Relaxed structures from a DFT study of these cases:
- Mo(C6H6)2 adsorbed on a full inhibitor layer of acetylacetone (enol) (bound by Hacac + OH* → C5H7O2* + H2O; 3.6 per nm²) on amorphous Al2O3 with 7.2 OH per nm²
- the reaction [C5H7O2]* + Mo(C6H6)2 → [C5H7O2]Mo(C6H6)* + C6H6 at a full inhibitor layer of acetylacetone (enol) (bound by Hacac + OH* → C5H7O2* + H2O; 3.6 per nm²) on amorphous Al2O3 with 7.2 OH per nm²
- the reaction Mo(C6H6)2 → Mo(C6H6)* + C6H6 at a full inhibitor layer of acetylacetone (enol) (bound by Hacac + OH* → C5H7O2* + H2O; 3.6 per nm²) on amorphous Al2O3 with 7.2 OH per nm²
- Mo(C6H6)2 adsorbed on a full inhibitor layer of acetylacetone (enol) (bound by Hacac + OH* → C5H7O2* + H2O; 3.6 per nm²), less one molecule per cell, on amorphous Al2O3 with 7.2 OH per nm²
- the reaction [C5H7O2]* + Mo(C6H6)2 → [C5H7O2]Mo(C6H6)* + C6H6 at a full inhibitor layer of acetylacetone (enol) (bound by Hacac + OH* → C5H7O2* + H2O; 3.6 per nm²), less one molecule per cell, on amorphous Al2O3 with 7.2 OH per nm²
- the reaction Mo(C6H6)2 → Mo(C6H6)* + C6H6 at a full inhibitor layer of acetylacetone (enol) (bound by Hacac + OH* → C5H7O2* + H2O; 3.6 per nm²), less one molecule per cell, on amorphous Al2O3 with 7.2 OH per nm²

They can include metastable forms and reference structures, such as a clean host or a free molecule. Learned potentials proposed many of the starting structures, and made any amorphous part.

A slab (Al36C26H44MoO65), relaxed in r2SCAN+rVV10 with the first 52 atoms held:
172
Lattice="10.3634 0 0 -0.0736 10.699 0 0 0 32.5" pbc="T T F"
H 0.559 4.656 6
H 9.607 0.713 6.199
H 5.632 10.403 6.731
O 0.467 5.129 6.829
O 9.748 10.666 6.761
H 9.216 6.821 7.071
O 5.081 10.394 7.52
H 5.85 3.325 7.611
H 1.074 0.032 7.696
O 8.667 6.339 7.703
O 9.895 2.857 7.856
O 7.309 9.059 7.923
O 7.394 1.112 8.008
O 5.21 2.731 8.013
O 2.407 3.369 8.13
Al 9.449 4.684 8.081
Al 1.776 5.05 8.104
O 2.843 6.349 8.106
Al 8.641 10.293 8.097
O 1.708 0.529 8.281
Al 1.059 2.227 8.485
Al 5.694 1.061 8.626
O 7.882 4.029 8.639
O 9.609 8.793 8.656
Al 8.473 2.212 8.85
Al 5.698 9.097 8.78
Al 8.071 7.672 8.858
O 3.776 9.044 9.201
Al 3.864 3.176 9.336
O 0.419 4.942 9.326
O 9.387 0.712 9.424
Al 3.141 7.388 9.432
O 4.031 1.361 9.509
O 6.329 7.542 9.528
Al 2.936 10.63 9.5
O 5.972 10.427 9.972
Al 6.879 4.149 10.114
O 0.801 2.328 10.245
O 5.134 4.168 10.174
Al 10.305 8.272 10.16
O 1.593 7.613 10.329
O 9.011 7.104 10.36
O 7.605 2.534 10.503
O 2.728 4.054 10.619
Al 0.226 0.58 10.739
O 4.096 6.629 10.674
Al 0.954 4.024 10.781
O 1.936 10.629 10.955
O 7.274 5.504 11.122
Al 5.875 6.843 11.183
O 9.971 9.604 11.252
Al 4.009 4.947 11.604
Al 5.891 10.109 11.645
Al 8.889 5.957 11.734
O 10.028 4.552 11.942
Al 8.045 1.821 12.08
Al 1.98 7.267 12.076
O 9.753 1.315 12.202
O 6.412 8.446 12.232
O 6.838 0.621 12.544
O 2.459 5.641 12.535
O 5.228 5.962 12.601
O 0.248 7.388 12.626
O 4.389 10.479 12.551
O 4.534 3.505 12.703
Al 2.527 10.386 12.686
Al 10.082 9.093 12.9
O 7.724 3.194 13.133
O 2.692 8.543 13.083
O 2.34 1.368 13.376
O 8.596 5.924 13.587
O 0.815 10.227 13.579
Al 6.049 3.302 13.674
Al 0.311 1.2 13.772
Al 3.537 2.546 13.808
Al 9.474 4.291 13.775
Al 7.111 8.454 13.94
Al 5.445 0.19 14.024
O 8.871 8.515 14.029
O 0.292 2.965 14.258
Al 2.248 5.317 14.259
Al 5.155 6.116 14.296
Al 9.957 6.983 14.434
O 5.139 1.871 14.471
H 1.245 3.277 14.509
O 0.548 5.497 14.58
O 2.66 3.719 14.742
O 6.778 10.026 14.731
O 5.989 4.634 14.808
O 3.491 6.54 14.799
O 9.193 1.11 14.856
O 6.486 7.109 14.883
Al 2.873 8.243 14.959
O 4.117 9.665 15.022
O 0.994 8.078 15.174
O 8.64 4.054 15.41
Al 7.492 5.476 15.431
H 0.604 8.871 15.587
Al 8.129 0.06 15.839
H 3.053 0.785 15.867
Al 9.548 2.597 16.021
H 4.378 9.702 15.955
O 8.882 6.627 16.122
O 0.831 1.687 16.334
O 9.327 9.887 16.713
H 7.34 2.358 16.843
H 2.524 5.519 16.838
C 3.06 1.162 16.884
O 8.094 1.761 16.939
O 3.052 8.243 16.883
H 3.943 1.781 17.055
C 1.811 1.916 17.127
O 6.617 5.392 17.108
H 4.239 5.733 17.089
O 6.781 10.285 17.209
H 0.835 6.337 17.403
C 9.166 6.672 17.401
H 0.434 8.033 17.351
C 3.261 5.909 17.539
H 3.104 0.309 17.574
O 9.938 3.567 17.636
C 0.151 7.088 17.793
C 3.063 7.375 17.848
H 5.612 7.874 17.907
C 9.258 9.968 18.08
C 1.708 2.769 18.22
C 7.024 5.788 18.247
H 1.02 9.802 18.177
C 6.911 9.462 18.267
H 3.194 5.312 18.446
C 8.29 6.33 18.415
C 0.558 3.511 18.451
H 4.838 9.332 18.521
C 5.714 8.698 18.619
H 0.49 0.601 18.846
H 5.543 2.94 18.752
C 8.224 9.309 18.775
C 0.2 10.235 18.75
Mo 7.611 0.768 18.889
H 2.531 2.82 18.921
H 0.248 7.153 18.87
C 2.916 7.667 19.198
H 7.882 3.661 19.302
H 5.206 6.24 19.253
C 6.167 2.358 19.421
C 6.112 5.663 19.425
H 8.626 6.531 19.42
O 3.021 10.033 19.429
H 5.803 4.634 19.578
H 1.03 5.257 19.585
H 5.769 8.292 19.626
H 4.71 0.734 19.669
C 0.478 4.323 19.713
H 8.357 8.844 19.746
C 7.454 2.809 19.821
H 2.868 6.794 19.84
H 0.213 9.819 19.761
C 5.701 1.098 19.91
C 2.835 8.909 19.906
H 9.81 4.568 19.955
H 6.592 6.022 20.333
H 0.942 3.786 20.541
C 8.35 2.003 20.58
C 6.515 0.385 20.842
H 9.339 2.35 20.841
C 7.856 0.76 21.091
H 6.111 10.1 21.161
C 2.545 8.786 21.393
H 1.631 8.213 21.569
H 8.499 0.134 21.697
H 2.449 9.777 21.83
H 3.355 8.248 21.894

A slab (Al36C20H38O65), relaxed in r2SCAN+rVV10 with the first 52 atoms held:
159
Lattice="10.3634 0 0 -0.0736 10.699 0 0 0 30" pbc="T T F"
H 0.559 4.656 6
H 9.607 0.713 6.199
H 5.632 10.403 6.731
O 0.467 5.129 6.829
O 9.748 10.666 6.761
H 9.216 6.821 7.071
O 5.081 10.394 7.52
H 5.85 3.325 7.611
H 1.074 0.032 7.696
O 8.667 6.339 7.703
O 9.895 2.857 7.856
O 7.309 9.059 7.923
O 7.394 1.112 8.008
O 5.21 2.731 8.013
O 2.407 3.369 8.13
Al 9.449 4.684 8.081
Al 1.776 5.05 8.104
O 2.843 6.349 8.106
Al 8.641 10.293 8.097
O 1.708 0.529 8.281
Al 1.059 2.227 8.485
Al 5.694 1.061 8.626
O 7.882 4.029 8.639
O 9.609 8.793 8.656
Al 8.473 2.212 8.85
Al 5.698 9.097 8.78
Al 8.071 7.672 8.858
O 3.776 9.044 9.201
Al 3.864 3.176 9.336
O 0.419 4.942 9.326
O 9.387 0.712 9.424
Al 3.141 7.388 9.432
O 4.031 1.361 9.509
O 6.329 7.542 9.528
Al 2.936 10.63 9.5
O 5.972 10.427 9.972
Al 6.879 4.149 10.114
O 0.801 2.328 10.245
O 5.134 4.168 10.174
Al 10.305 8.272 10.16
O 1.593 7.613 10.329
O 9.011 7.104 10.36
O 7.605 2.534 10.503
O 2.728 4.054 10.619
Al 0.226 0.58 10.739
O 4.096 6.629 10.674
Al 0.954 4.024 10.781
O 1.936 10.629 10.955
O 7.274 5.504 11.122
Al 5.875 6.843 11.183
O 9.971 9.604 11.252
Al 4.009 4.947 11.604
Al 5.907 10.122 11.65
Al 8.881 5.948 11.723
O 10.027 4.578 11.923
Al 8.033 1.827 12.088
Al 2.003 7.266 12.059
O 9.724 1.275 12.22
O 6.417 8.442 12.204
O 2.475 5.644 12.534
O 4.409 10.489 12.534
O 6.874 0.593 12.579
O 5.234 5.971 12.605
O 0.278 7.415 12.629
O 4.556 3.529 12.724
Al 2.554 10.411 12.689
Al 10.098 9.119 12.892
O 2.736 8.549 13.036
O 7.727 3.163 13.188
O 2.358 1.38 13.379
O 8.624 5.933 13.591
O 0.835 10.241 13.582
Al 6.057 3.289 13.741
Al 0.328 1.225 13.763
Al 3.541 2.566 13.818
Al 9.576 4.318 13.798
Al 7.116 8.444 13.888
O 0.382 2.983 14.027
O 8.874 8.544 14.005
Al 5.392 0.196 14.061
Al 2.292 5.317 14.259
Al 5.171 6.096 14.303
Al 10.017 7.003 14.39
O 5.105 1.879 14.48
H 1.216 3.26 14.502
O 0.587 5.502 14.547
O 2.745 3.757 14.795
O 3.518 6.553 14.801
O 6.518 7.106 14.841
O 6.705 9.947 14.762
O 6.036 4.65 14.857
Al 2.919 8.293 14.868
O 9.352 1.095 15.05
O 3.946 9.899 14.988
O 1.052 8.092 15.136
O 8.702 4.142 15.442
Al 7.549 5.567 15.366
H 0.627 8.884 15.517
Al 8.008 10.656 15.786
H 3.996 10.067 15.954
O 9.043 6.695 16.063
O 7.395 1.607 16.219
Al 8.989 2.564 16.169
O 9.52 9.72 16.463
O 0.417 2.57 16.727
O 3.204 8.323 16.695
H 6.71 1.744 16.877
H 2.835 3.4 16.933
H 1.5 10.628 16.883
H 0.897 5.579 17.052
O 6.79 5.654 17.115
H 1.104 7.307 17.061
H 2.927 5.806 17.218
C 9.477 6.555 17.29
O 7.155 10.022 17.42
H 4.635 5.987 17.481
C 0.563 6.501 17.541
C 9.944 10.106 17.62
H 2.868 1.857 17.751
C 0.992 2.87 17.828
C 2.48 2.88 17.827
C 3.536 7.777 17.8
C 1.041 10.241 17.793
C 3.654 6.286 17.861
O 3.991 10.674 17.876
O 8.52 2.929 18.001
H 1.497 9.274 18.005
C 7.295 5.977 18.226
C 8.629 6.364 18.362
H 1.342 0.208 18.623
H 0.782 6.443 18.605
C 7.715 10.159 18.551
H 2.88 3.333 18.734
C 9.092 10.358 18.686
H 3.551 5.917 18.881
C 3.75 8.558 18.928
C 3.828 9.988 18.895
C 0.277 3.14 19
C 9.248 3.098 19.03
H 5.797 5.019 19.415
C 6.433 5.903 19.447
H 9.06 6.402 19.352
H 5.777 6.779 19.454
H 9.518 10.602 19.65
H 6.185 9.261 19.711
H 6.294 0.312 19.778
C 6.854 10.122 19.769
H 0.822 3.335 19.914
H 3.814 8.065 19.891
H 4.081 1.028 20.157
H 7.496 3.481 20.195
C 3.662 10.696 20.231
C 8.533 3.191 20.348
H 7.03 5.914 20.356
H 2.673 0.007 20.493
H 7.442 10.085 20.684
H 8.541 2.203 20.818
H 9.027 3.885 21.029
H 4.185 10.181 21.039

A slab (Al36C26H44MoO65), relaxed in r2SCAN+rVV10 with the first 52 atoms held:
172
Lattice="10.3634 0 0 -0.0736 10.699 0 0 0 32.5" pbc="T T F"
H 0.559 4.656 6
H 9.607 0.713 6.199
H 5.632 10.403 6.731
O 0.467 5.129 6.829
O 9.748 10.666 6.761
H 9.216 6.821 7.071
O 5.081 10.394 7.52
H 5.85 3.325 7.611
H 1.074 0.032 7.696
O 8.667 6.339 7.703
O 9.895 2.857 7.856
O 7.309 9.059 7.923
O 7.394 1.112 8.008
O 5.21 2.731 8.013
O 2.407 3.369 8.13
Al 9.449 4.684 8.081
Al 1.776 5.05 8.104
O 2.843 6.349 8.106
Al 8.641 10.293 8.097
O 1.708 0.529 8.281
Al 1.059 2.227 8.485
Al 5.694 1.061 8.626
O 7.882 4.029 8.639
O 9.609 8.793 8.656
Al 8.473 2.212 8.85
Al 5.698 9.097 8.78
Al 8.071 7.672 8.858
O 3.776 9.044 9.201
Al 3.864 3.176 9.336
O 0.419 4.942 9.326
O 9.387 0.712 9.424
Al 3.141 7.388 9.432
O 4.031 1.361 9.509
O 6.329 7.542 9.528
Al 2.936 10.63 9.5
O 5.972 10.427 9.972
Al 6.879 4.149 10.114
O 0.801 2.328 10.245
O 5.134 4.168 10.174
Al 10.305 8.272 10.16
O 1.593 7.613 10.329
O 9.011 7.104 10.36
O 7.605 2.534 10.503
O 2.728 4.054 10.619
Al 0.226 0.58 10.739
O 4.096 6.629 10.674
Al 0.954 4.024 10.781
O 1.936 10.629 10.955
O 7.274 5.504 11.122
Al 5.875 6.843 11.183
O 9.971 9.604 11.252
Al 4.009 4.947 11.604
Al 5.899 10.111 11.646
Al 8.877 5.95 11.724
O 10.025 4.586 11.914
Al 8.025 1.827 12.086
Al 2.003 7.283 12.072
O 9.71 1.269 12.197
O 6.429 8.446 12.217
O 2.473 5.653 12.523
O 4.407 10.475 12.549
O 6.846 0.605 12.572
O 5.238 5.968 12.603
O 4.562 3.525 12.719
O 0.282 7.428 12.653
Al 2.546 10.407 12.693
Al 10.086 9.125 12.898
O 2.723 8.561 13.074
O 7.725 3.184 13.162
O 2.395 1.356 13.399
O 8.625 5.933 13.592
O 0.814 10.251 13.596
Al 6.063 3.312 13.726
Al 0.261 1.214 13.766
Al 3.556 2.56 13.817
Al 9.557 4.31 13.779
Al 7.122 8.46 13.912
Al 5.441 0.218 14.029
O 0.375 2.976 13.971
O 8.884 8.551 14.042
Al 2.289 5.315 14.242
Al 5.185 6.109 14.3
H 1.225 3.247 14.423
Al 10.019 7 14.41
O 5.142 1.888 14.49
O 0.588 5.496 14.546
O 2.733 3.751 14.77
O 3.522 6.553 14.779
O 6.729 9.988 14.766
O 9.189 1.103 14.916
O 6.04 4.656 14.858
O 6.523 7.115 14.85
Al 2.94 8.268 14.926
O 4.033 9.804 15.036
O 1.08 8.09 15.206
O 8.708 4.095 15.43
Al 7.558 5.551 15.391
H 0.665 8.895 15.567
Al 8.039 10.634 15.84
H 4.266 9.824 15.977
O 9.034 6.675 16.06
H 2.813 1.163 16.239
Al 9.116 2.532 16.164
O 0.565 2.119 16.413
O 9.598 9.861 16.541
O 7.659 1.515 16.663
H 2.866 5.502 16.799
O 3.311 8.23 16.846
H 3.408 2.7 16.863
H 1.129 7.09 17.021
C 2.795 1.827 17.104
H 0.775 5.384 17.13
O 6.788 5.64 17.121
H 4.564 5.705 17.156
C 9.453 6.54 17.301
O 7.112 9.735 17.307
C 1.399 2.267 17.37
H 1.596 10.172 17.351
H 7.148 1.571 17.476
C 3.557 5.897 17.535
C 0.524 6.364 17.551
C 3.379 7.367 17.807
C 9.884 9.925 17.8
H 3.23 1.334 17.976
O 9.145 3.205 17.965
H 5.987 3.1 18.193
C 7.258 6.035 18.232
C 0.953 9.868 18.172
C 8.583 6.455 18.364
H 1.227 8.845 18.437
H 3.441 5.331 18.458
C 7.581 9.677 18.49
C 1.018 2.807 18.599
H 0.751 6.363 18.615
C 10.077 3.244 18.833
C 8.92 9.949 18.795
H 1.157 10.49 19.043
C 5.801 2.735 19.199
H 3.708 3.3 19.168
C 3.313 7.703 19.166
H 5.763 8.813 19.196
H 5.501 6.56 19.305
O 3.754 10.04 19.306
H 1.739 2.864 19.402
C 6.394 5.943 19.44
H 9.003 6.531 19.356
H 7.829 2.025 19.543
H 6.049 4.918 19.579
C 6.673 9.255 19.589
C 4.5 2.885 19.774
H 3.203 6.853 19.829
C 3.406 8.929 19.848
H 9.243 9.938 19.828
Mo 5.115 0.772 19.858
C 6.851 2.164 19.978
C 9.734 3.776 20.197
H 8.75 4.236 20.196
H 6.921 6.267 20.336
H 7.166 8.556 20.265
H 6.469 10.128 20.295
H 0.127 4.49 20.531
H 9.728 2.954 20.919
C 4.211 2.364 21.062
C 6.569 1.677 21.277
C 3.207 8.938 21.338
H 3.2 2.41 21.452
H 2.902 9.941 21.649
H 2.464 8.203 21.652
H 7.34 1.144 21.826
C 5.247 1.73 21.813
H 4.14 8.71 21.865
H 5.039 1.288 22.78

A slab (Al36C27H44MoO64), relaxed in r2SCAN+rVV10 with the first 52 atoms held:
172
Lattice="10.3634 0 0 -0.0736 10.699 0 0 0 32.5" pbc="T T F"
H 0.559 4.656 6
H 9.607 0.713 6.199
H 5.632 10.403 6.731
O 0.467 5.129 6.829
O 9.748 10.666 6.761
H 9.216 6.821 7.071
O 5.081 10.394 7.52
H 5.85 3.325 7.611
H 1.074 0.032 7.696
O 8.667 6.339 7.703
O 9.895 2.857 7.856
O 7.309 9.059 7.923
O 7.394 1.112 8.008
O 5.21 2.731 8.013
O 2.407 3.369 8.13
Al 9.449 4.684 8.081
Al 1.776 5.05 8.104
O 2.843 6.349 8.106
Al 8.641 10.293 8.097
O 1.708 0.529 8.281
Al 1.059 2.227 8.485
Al 5.694 1.061 8.626
O 7.882 4.029 8.639
O 9.609 8.793 8.656
Al 8.473 2.212 8.85
Al 5.698 9.097 8.78
Al 8.071 7.672 8.858
O 3.776 9.044 9.201
Al 3.864 3.176 9.336
O 0.419 4.942 9.326
O 9.387 0.712 9.424
Al 3.141 7.388 9.432
O 4.031 1.361 9.509
O 6.329 7.542 9.528
Al 2.936 10.63 9.5
O 5.972 10.427 9.972
Al 6.879 4.149 10.114
O 0.801 2.328 10.245
O 5.134 4.168 10.174
Al 10.305 8.272 10.16
O 1.593 7.613 10.329
O 9.011 7.104 10.36
O 7.605 2.534 10.503
O 2.728 4.054 10.619
Al 0.226 0.58 10.739
O 4.096 6.629 10.674
Al 0.954 4.024 10.781
O 1.936 10.629 10.955
O 7.274 5.504 11.122
Al 5.875 6.843 11.183
O 9.971 9.604 11.252
Al 4.009 4.947 11.604
Al 8.873 5.954 11.728
Al 5.959 10.147 11.692
O 10.041 4.6 11.919
Al 1.968 7.232 12.03
Al 8.114 1.808 12.056
O 9.818 1.295 12.225
O 6.4 8.42 12.224
O 7.147 0.46 12.486
O 2.489 5.65 12.564
O 5.203 5.973 12.612
O 4.453 10.486 12.638
O 4.604 3.459 12.698
O 0.274 7.427 12.66
Al 2.568 10.406 12.656
O 2.746 8.545 12.904
Al 10.062 9.131 12.889
O 7.77 3.116 13.181
O 2.377 1.347 13.41
O 8.637 5.925 13.599
O 0.853 10.201 13.598
Al 6.095 3.184 13.736
Al 0.404 1.225 13.761
Al 3.571 2.549 13.806
Al 9.616 4.317 13.78
Al 7.095 8.464 13.907
O 0.447 3 13.971
O 8.86 8.545 14.019
Al 5.114 0.01 14.345
Al 2.309 5.339 14.293
Al 5.186 6.07 14.314
Al 10.009 7.008 14.432
O 5.078 1.785 14.519
H 1.257 3.275 14.477
O 0.609 5.523 14.568
Al 2.911 8.302 14.661
O 2.81 3.78 14.76
O 6.07 4.606 14.771
O 6.527 7.09 14.847
O 6.641 9.961 14.826
O 3.527 6.608 14.88
O 9.452 1.103 15.08
O 1.15 8.079 15.191
O 3.828 9.684 15.19
Al 7.58 5.521 15.311
O 8.787 4.139 15.418
H 0.757 8.955 15.352
Al 8.065 0.064 15.74
O 7.455 1.774 16.097
O 9.019 6.669 16.096
Al 9.14 2.595 16.163
O 9.419 9.674 16.407
H 1.421 10.63 16.483
O 0.623 2.633 16.592
H 6.74 1.972 16.705
H 3.105 3.603 16.901
H 4.074 10.09 16.906
O 6.803 5.37 17.002
H 1.032 5.839 17.075
H 5.247 7.686 17.062
H 3.11 1.893 17.217
C 9.421 6.448 17.332
H 0.89 7.558 17.313
C 9.988 10.097 17.479
C 1.111 10.249 17.459
O 7.191 10.38 17.5
C 2.759 2.85 17.613
C 0.496 6.606 17.646
H 3.031 6.676 17.647
H 1.643 9.307 17.64
C 1.269 2.865 17.669
H 5.362 10.395 17.691
O 4.387 10.432 17.785
O 8.803 2.8 18.038
C 7.31 5.466 18.15
C 4.992 7.491 18.097
H 1.498 0.251 18.226
C 8.595 6.004 18.345
C 3.721 6.943 18.434
H 3.197 3.015 18.596
C 9.26 10.479 18.606
C 7.868 10.567 18.576
H 0.683 6.46 18.705
H 6.855 8.291 18.845
C 0.626 3.081 18.888
C 9.609 2.982 19.016
H 6.612 3.759 19.124
C 5.916 7.835 19.118
H 5.481 5.109 19.156
C 6.531 4.841 19.259
H 9.024 5.955 19.336
H 9.863 0.078 19.5
Mo 3.985 8.868 19.501
H 2.812 0.619 19.572
H 6.649 1.182 19.601
C 7.171 0.24 19.791
H 1.222 3.234 19.777
C 3.378 6.777 19.813
H 1.141 9.307 19.961
H 6.32 10.186 19.976
H 2.383 6.443 20.08
H 6.889 5.117 20.247
C 2.92 10.548 20.317
H 7.992 2.807 20.434
C 9.046 3.055 20.409
C 5.537 7.726 20.492
C 1.955 9.513 20.646
H 7.8 0.34 20.674
H 9.178 4.063 20.809
C 4.283 7.144 20.847
H 9.599 2.381 21.066
H 4.746 0.829 21.154
C 3.979 0.084 21.338
H 6.203 8.089 21.266
H 3.967 7.119 21.883
C 1.809 9.066 21.974
H 0.97 8.419 22.213
C 3.791 10.244 22.608
C 2.709 9.419 22.958
H 4.535 10.502 23.355
H 2.596 9.061 23.973

A slab (Al36C27H44MoO64), relaxed in r2SCAN+rVV10 with the first 52 atoms held:
172
Lattice="10.3634 0 0 -0.0736 10.699 0 0 0 32.5" pbc="T T F"
H 0.559 4.656 6
H 9.607 0.713 6.199
H 5.632 10.403 6.731
O 0.467 5.129 6.829
O 9.748 10.666 6.761
H 9.216 6.821 7.071
O 5.081 10.394 7.52
H 5.85 3.325 7.611
H 1.074 0.032 7.696
O 8.667 6.339 7.703
O 9.895 2.857 7.856
O 7.309 9.059 7.923
O 7.394 1.112 8.008
O 5.21 2.731 8.013
O 2.407 3.369 8.13
Al 9.449 4.684 8.081
Al 1.776 5.05 8.104
O 2.843 6.349 8.106
Al 8.641 10.293 8.097
O 1.708 0.529 8.281
Al 1.059 2.227 8.485
Al 5.694 1.061 8.626
O 7.882 4.029 8.639
O 9.609 8.793 8.656
Al 8.473 2.212 8.85
Al 5.698 9.097 8.78
Al 8.071 7.672 8.858
O 3.776 9.044 9.201
Al 3.864 3.176 9.336
O 0.419 4.942 9.326
O 9.387 0.712 9.424
Al 3.141 7.388 9.432
O 4.031 1.361 9.509
O 6.329 7.542 9.528
Al 2.936 10.63 9.5
O 5.972 10.427 9.972
Al 6.879 4.149 10.114
O 0.801 2.328 10.245
O 5.134 4.168 10.174
Al 10.305 8.272 10.16
O 1.593 7.613 10.329
O 9.011 7.104 10.36
O 7.605 2.534 10.503
O 2.728 4.054 10.619
Al 0.226 0.58 10.739
O 4.096 6.629 10.674
Al 0.954 4.024 10.781
O 1.936 10.629 10.955
O 7.274 5.504 11.122
Al 5.875 6.843 11.183
O 9.971 9.604 11.252
Al 4.009 4.947 11.604
Al 8.872 5.953 11.728
Al 5.961 10.144 11.691
O 10.047 4.605 11.924
Al 1.969 7.234 12.03
Al 8.111 1.806 12.056
O 9.818 1.297 12.225
O 6.399 8.418 12.225
O 7.157 0.447 12.484
O 2.491 5.652 12.566
O 5.205 5.972 12.612
O 4.455 10.488 12.637
O 4.598 3.461 12.7
O 0.278 7.433 12.664
Al 2.569 10.408 12.655
O 2.751 8.547 12.903
Al 10.06 9.135 12.888
O 7.755 3.109 13.178
O 2.376 1.348 13.409
O 8.644 5.928 13.6
O 0.852 10.202 13.599
Al 6.089 3.185 13.735
Al 0.402 1.227 13.761
Al 3.568 2.55 13.808
Al 9.643 4.335 13.787
Al 7.096 8.468 13.907
O 0.455 3.002 13.974
O 8.862 8.549 14.021
Al 5.113 0.012 14.345
Al 2.317 5.343 14.296
Al 5.192 6.072 14.313
Al 10.012 7.018 14.435
O 5.075 1.787 14.52
H 1.269 3.273 14.48
O 0.616 5.532 14.572
Al 2.918 8.303 14.659
O 2.81 3.781 14.765
O 6.071 4.608 14.771
O 6.533 7.091 14.846
O 6.638 9.964 14.827
O 3.534 6.61 14.881
O 9.451 1.102 15.08
O 1.157 8.091 15.19
O 3.829 9.687 15.191
Al 7.585 5.519 15.307
H 0.777 8.977 15.321
O 8.797 4.142 15.413
Al 8.055 0.073 15.743
O 7.456 1.785 16.094
O 9.026 6.671 16.097
Al 9.146 2.596 16.158
O 9.391 9.677 16.422
H 1.384 10.65 16.518
O 0.63 2.626 16.589
H 6.745 1.987 16.705
H 3.12 3.567 16.895
H 4.05 10.074 16.91
O 6.814 5.363 16.999
H 5.251 7.672 17.049
H 3.108 1.859 17.222
H 1.026 5.788 17.162
H 0.916 7.525 17.235
C 9.426 6.455 17.334
C 9.954 10.093 17.499
C 1.077 10.241 17.484
O 7.159 10.399 17.502
C 2.766 2.822 17.612
H 3.051 6.625 17.625
H 1.604 9.291 17.63
C 1.277 2.851 17.667
C 0.5 6.616 17.651
H 5.327 10.39 17.705
O 4.351 10.406 17.797
O 8.812 2.798 18.034
C 7.321 5.458 18.147
C 4.998 7.466 18.082
H 1.47 0.22 18.269
C 8.601 6.006 18.345
C 3.738 6.894 18.413
H 3.207 2.988 18.594
C 9.221 10.473 18.624
C 7.83 10.572 18.584
H 0.674 6.561 18.722
H 6.85 8.286 18.84
C 0.634 3.068 18.886
C 9.617 2.974 19.013
H 6.643 3.743 19.121
H 5.493 5.077 19.142
C 5.916 7.817 19.106
C 6.545 4.824 19.253
H 9.029 5.96 19.337
H 9.82 0.063 19.524
Mo 3.97 8.816 19.5
H 2.8 0.567 19.629
H 6.596 1.177 19.61
C 7.124 0.238 19.797
H 1.231 3.216 19.776
C 3.396 6.711 19.791
H 1.114 9.251 19.939
H 6.277 10.178 19.973
H 2.408 6.353 20.051
H 6.893 5.107 20.243
H 8.006 2.766 20.431
C 9.052 3.046 20.405
C 2.895 10.472 20.353
C 5.537 7.688 20.48
C 1.921 9.433 20.64
H 7.747 0.336 20.685
H 9.149 4.063 20.792
C 4.293 7.082 20.828
H 9.625 2.399 21.071
H 4.716 0.718 21.242
H 6.199 8.051 21.257
C 3.871 10.669 21.392
H 3.983 7.03 21.864
C 1.764 8.94 21.948
H 0.925 8.283 22.157
C 3.74 10.092 22.645
C 2.655 9.258 22.955
H 4.475 10.324 23.407
H 2.532 8.861 23.954
